Relaxed structures: Fm-3m NaBr(110) on P-4m2 AlInAs2(112) [zincblende (110)]

2 cells of NaBr(110) on 1 of AlInAs2(112), with [001] along [1-10]; the film is strained by −0.2% and −0.6% in the plane and +0.3% along its normal. The learned potential PET-MAD placed the film on the substrate, for up to three pairs of terminations. DFT then relaxed up to 6 Å on each side of the interface, with the rest of the substrate held and the rest of the film rigid, and the same atoms of each slab alone.

The interface (11 Al, 22 As, 18 Br, 11 In and 18 Na atoms), relaxed in r2SCAN+rVV10:
80
Lattice="5.8546 0 0 0 8.3105 0 0 0 53.76" pbc="T T F"
As 4.309 1.824 6.83
As 4.106 6.201 7.004
In 5.434 4.046 7.592
Al 5.421 8.14 7.636
In 2.947 1.926 9.108
Al 2.928 6.101 9.161
As 1.459 8.08 9.154
As 1.482 4.103 9.348
As 4.375 6.022 11.195
Al 5.842 4.028 11.325
In 5.83 8.201 11.331
As 4.35 2.053 11.364
As 1.464 3.958 13.29
Al 2.927 1.97 13.379
In 2.927 6.125 13.379
As 1.464 8.292 13.468
As 4.391 1.895 15.367
In 0 4.063 15.456
As 4.391 6.23 15.546
Al 0 8.218 15.456
As 1.464 8.144 17.445
In 2.927 2.001 17.534
Al 2.927 6.156 17.534
As 1.464 4.168 17.623
As 4.391 6.081 19.523
Al 0 4.093 19.612
In 0 8.249 19.612
As 4.391 2.106 19.701
As 1.464 4.019 21.6
Al 2.927 2.031 21.689
In 2.927 6.187 21.689
As 1.464 0.043 21.778
As 4.37 1.949 23.692
Al 5.847 8.279 23.747
In 5.845 4.11 23.757
As 4.391 6.286 23.858
As 1.517 8.194 25.698
In 2.952 2.072 25.909
As 1.476 4.232 25.917
Al 2.96 6.197 25.886
In 5.645 8.254 27.604
Al 5.665 4.182 27.701
As 4.172 6.12 28.005
As 4.338 2.156 28.104
Br 0.876 4.207 30.043
Br 0.931 8.28 30.235
Na 3.709 4.166 30.282
Na 3.76 8.3 30.253
Na 0.83 2.083 32.219
Br 3.765 2.091 32.322
Na 0.84 6.238 32.265
Br 3.775 6.226 32.331
Br 0.85 4.155 34.337
Br 0.845 0.011 34.363
Na 3.772 0.008 34.389
Na 3.778 4.157 34.399
Na 0.849 2.083 36.467
Br 3.776 2.083 36.467
Na 0.849 6.238 36.467
Br 3.776 6.238 36.467
Br 0.849 0.005 38.556
Na 3.776 0.005 38.556
Br 0.849 4.16 38.556
Na 3.776 4.16 38.556
Na 0.849 2.083 40.646
Br 3.776 2.083 40.646
Na 0.849 6.238 40.646
Br 3.776 6.238 40.646
Na 3.773 0.006 42.704
Na 3.773 4.162 42.704
Br 0.849 0.004 42.755
Br 0.849 4.159 42.755
Br 3.778 2.084 44.788
Br 3.778 6.239 44.788
Na 0.854 2.086 44.92
Na 0.854 6.241 44.92
Na 3.778 0.006 46.727
Na 3.778 4.162 46.727
Br 0.852 0.004 46.962
Br 0.852 4.16 46.962

The strained slab of Fm-3m NaBr(110) alone (18 Br and 18 Na atoms), relaxed in r2SCAN+rVV10:
36
Lattice="5.8546 0 0 0 8.3105 0 0 0 30.24" pbc="T T F"
Br 0.857 0.007 6.716
Br 0.857 4.163 6.716
Na 3.782 0.012 6.947
Na 3.782 4.167 6.947
Na 0.857 2.088 8.756
Na 0.857 6.243 8.756
Br 3.783 2.089 8.887
Br 3.783 6.245 8.887
Br 0.857 0.009 10.924
Br 0.857 4.165 10.924
Na 3.784 0.012 10.969
Na 3.784 4.167 10.969
Na 0.858 2.088 13.029
Br 3.785 2.088 13.029
Na 0.858 6.243 13.029
Br 3.785 6.243 13.029
Br 0.858 0.01 15.119
Na 3.785 0.01 15.119
Br 0.858 4.165 15.119
Na 3.785 4.165 15.119
Na 0.858 2.088 17.208
Br 3.785 2.088 17.208
Na 0.858 6.243 17.208
Br 3.785 6.243 17.208
Br 0.858 0.009 19.317
Na 3.783 0.011 19.266
Br 0.858 4.165 19.317
Na 3.783 4.167 19.266
Br 3.788 2.089 21.351
Br 3.788 6.244 21.351
Na 0.863 2.091 21.483
Na 0.863 6.247 21.483
Na 3.787 0.012 23.29
Na 3.787 4.167 23.29
Br 0.861 0.009 23.524
Br 0.861 4.165 23.524
